Relaxed surfaces of Ni2Rh3 (C2/m)

Miller indices refer to the conventional cell with roughly a = 8.3 Å, b = 3.7 Å, c = 5.9 Å, beta = 134.0°. A slab's termination, or an adsorbate's site, needn't be the most stable one. Unless it was free, the lattice is the bulk crystal's, which may come from another functional.

A (20-1) slab (12 Ni and 18 Rh atoms), relaxed in r2SCAN:
30
Lattice="3.6829 0 0 0 8.3451 0 0 0 25.8342" pbc="T T F"
Ni 1.841 0.835 7.35
Ni 0 5.007 7.35
Rh 0 2.523 8.031
Rh 1.841 6.696 8.031
Rh 0 0.005 8.761
Rh 1.841 4.177 8.761
Rh 1.841 1.693 9.673
Rh 0 5.865 9.673
Ni 0 3.384 10.489
Ni 1.841 7.556 10.489
Ni 0 0.844 11.243
Ni 1.841 5.016 11.243
Rh 1.841 2.55 12.087
Rh 0 6.723 12.087
Rh 1.841 0.045 12.917
Rh 0 4.218 12.917
Rh 0 1.712 13.747
Rh 1.841 5.885 13.747
Ni 1.841 3.419 14.591
Ni 0 7.591 14.591
Ni 1.841 0.879 15.345
Ni 0 5.052 15.345
Rh 0 2.57 16.161
Rh 1.841 6.742 16.161
Rh 0 0.085 17.074
Rh 1.841 4.258 17.074
Rh 1.841 1.739 17.803
Rh 0 5.912 17.803
Ni 0 3.428 18.484
Ni 1.841 7.601 18.484

A (20-1) slab with CO added as an adsorbate (1 C, 24 Ni, 1 O and 36 Rh atoms), relaxed in r2SCAN with the first 32 atoms held:
62
Lattice="7.3657 0 0 0 8.3451 0 0 0 25.8342" pbc="T T F"
Ni 1.841 0.835 6.1
Ni 5.524 0.835 6.1
Ni 0 5.007 6.1
Ni 3.683 5.007 6.1
Rh 0 2.523 6.781
Rh 3.683 2.523 6.781
Rh 1.841 6.696 6.781
Rh 5.524 6.696 6.781
Rh 0 0.005 7.511
Rh 3.683 0.005 7.511
Rh 1.841 4.177 7.511
Rh 5.524 4.177 7.511
Rh 1.841 1.693 8.423
Rh 5.524 1.693 8.423
Rh 0 5.865 8.423
Rh 3.683 5.865 8.423
Ni 0 3.384 9.239
Ni 3.683 3.384 9.239
Ni 1.841 7.556 9.239
Ni 5.524 7.556 9.239
Ni 0 0.844 9.993
Ni 3.683 0.844 9.993
Ni 1.841 5.016 9.993
Ni 5.524 5.016 9.993
Rh 1.841 2.55 10.837
Rh 5.524 2.55 10.837
Rh 0 6.723 10.837
Rh 3.683 6.723 10.837
Rh 1.841 0.045 11.667
Rh 5.524 0.045 11.667
Rh 0 4.218 11.667
Rh 3.683 4.218 11.667
Rh 0.005 1.711 12.506
Rh 3.678 1.712 12.505
Rh 1.844 5.885 12.497
Rh 5.522 5.886 12.499
Ni 1.84 3.413 13.343
Ni 5.538 3.421 13.337
Ni 0 7.594 13.337
Ni 3.682 7.597 13.346
Ni 1.841 0.891 14.119
Ni 5.52 0.878 14.095
Ni 3.679 5.053 14.095
Ni 7.365 5.052 14.092
Rh 0.006 2.559 14.913
Rh 3.683 2.575 14.907
Rh 5.525 6.74 14.917
Rh 1.834 6.754 14.904
Rh 3.655 0.104 15.816
Rh 7.35 0.083 15.808
Rh 1.843 4.278 15.781
Rh 5.521 4.261 15.823
Rh 5.509 1.74 16.54
Rh 3.675 5.924 16.548
Rh 7.364 5.91 16.551
Rh 1.842 1.772 16.737
Ni 3.699 3.462 17.237
Ni 1.837 7.601 17.238
Ni 5.512 7.594 17.235
Ni 7.357 3.4 17.276
C 1.013 2.206 18.411
O 0.921 2.088 19.571

A (20-1) slab with CO added as an adsorbate (1 C, 24 Ni, 1 O and 36 Rh atoms, net moment 0.6 μB), relaxed in r2SCAN with the first 32 atoms held:
62
Lattice="7.3657 0 0 0 8.3451 0 0 0 25.8342" pbc="T T F"
Ni 1.841 0.835 6.1
Ni 5.524 0.835 6.1
Ni 0 5.007 6.1
Ni 3.683 5.007 6.1
Rh 0 2.523 6.781
Rh 3.683 2.523 6.781
Rh 1.841 6.696 6.781
Rh 5.524 6.696 6.781
Rh 0 0.005 7.511
Rh 3.683 0.005 7.511
Rh 1.841 4.177 7.511
Rh 5.524 4.177 7.511
Rh 1.841 1.693 8.423
Rh 5.524 1.693 8.423
Rh 0 5.865 8.423
Rh 3.683 5.865 8.423
Ni 0 3.384 9.239
Ni 3.683 3.384 9.239
Ni 1.841 7.556 9.239
Ni 5.524 7.556 9.239
Ni 0 0.844 9.993
Ni 3.683 0.844 9.993
Ni 1.841 5.016 9.993
Ni 5.524 5.016 9.993
Rh 1.841 2.55 10.837
Rh 5.524 2.55 10.837
Rh 0 6.723 10.837
Rh 3.683 6.723 10.837
Rh 1.841 0.045 11.667
Rh 5.524 0.045 11.667
Rh 0 4.218 11.667
Rh 3.683 4.218 11.667
Rh 0.008 1.71 12.507
Rh 3.675 1.71 12.507
Rh 1.841 5.885 12.495
Rh 5.524 5.889 12.499
Ni 1.841 3.41 13.34
Ni 5.525 3.423 13.33
Ni 3.684 7.597 13.341
Ni 7.364 7.597 13.341
Ni 1.841 0.899 14.139
Ni 5.524 0.884 14.09
Ni 0 5.051 14.091
Ni 3.683 5.051 14.091
Rh 0.012 2.569 14.919
Rh 3.669 2.57 14.919
Rh 5.525 6.738 14.922
Rh 1.841 6.753 14.887
Rh 0 0.09 15.807
Rh 3.681 0.089 15.807
Rh 1.841 4.271 15.78
Rh 5.523 4.261 15.817
Rh 5.523 1.736 16.536
Rh 0.007 5.914 16.548
Rh 3.675 5.915 16.547
Rh 1.844 1.761 16.818
Ni 3.693 3.454 17.237
Ni 7.355 3.452 17.237
Ni 5.523 7.593 17.232
Ni 1.841 7.598 17.258
C 1.807 1.55 18.627
O 1.788 1.44 19.777

A (20-1) slab with CO added as an adsorbate (1 C, 24 Ni, 1 O and 36 Rh atoms, net moment 0.7 μB), relaxed in r2SCAN with the first 32 atoms held:
62
Lattice="7.3657 0 0 0 8.3451 0 0 0 25.8342" pbc="T T F"
Ni 1.841 0.835 6.1
Ni 5.524 0.835 6.1
Ni 0 5.007 6.1
Ni 3.683 5.007 6.1
Rh 0 2.523 6.781
Rh 3.683 2.523 6.781
Rh 1.841 6.696 6.781
Rh 5.524 6.696 6.781
Rh 0 0.005 7.511
Rh 3.683 0.005 7.511
Rh 1.841 4.177 7.511
Rh 5.524 4.177 7.511
Rh 1.841 1.693 8.423
Rh 5.524 1.693 8.423
Rh 0 5.865 8.423
Rh 3.683 5.865 8.423
Ni 0 3.384 9.239
Ni 3.683 3.384 9.239
Ni 1.841 7.556 9.239
Ni 5.524 7.556 9.239
Ni 0 0.844 9.993
Ni 3.683 0.844 9.993
Ni 1.841 5.016 9.993
Ni 5.524 5.016 9.993
Rh 1.841 2.55 10.837
Rh 5.524 2.55 10.837
Rh 0 6.723 10.837
Rh 3.683 6.723 10.837
Rh 1.841 0.045 11.667
Rh 5.524 0.045 11.667
Rh 0 4.218 11.667
Rh 3.683 4.218 11.667
Rh 3.682 1.711 12.497
Rh 7.363 1.711 12.502
Rh 1.844 5.888 12.503
Rh 5.52 5.889 12.507
Ni 1.838 3.42 13.334
Ni 5.525 3.423 13.337
Ni 0.002 7.597 13.347
Ni 3.684 7.583 13.344
Ni 1.846 0.884 14.096
Ni 5.512 0.883 14.094
Ni 3.681 5.06 14.096
Ni 7.365 5.054 14.096
Rh 0.004 2.574 14.915
Rh 3.679 2.585 14.907
Rh 1.84 6.74 14.904
Rh 5.536 6.744 14.916
Rh 3.705 0.115 15.766
Rh 7.365 0.088 15.829
Rh 1.838 4.266 15.803
Rh 5.507 4.279 15.811
Rh 5.533 1.77 16.541
Rh 1.836 1.751 16.552
Rh 0.006 5.918 16.555
Rh 3.688 5.924 16.656
Ni 0 3.428 17.234
Ni 3.679 3.422 17.239
Ni 1.835 7.614 17.304
Ni 5.576 7.696 17.369
C 3.455 7.236 18.086
O 4.215 7.618 18.951
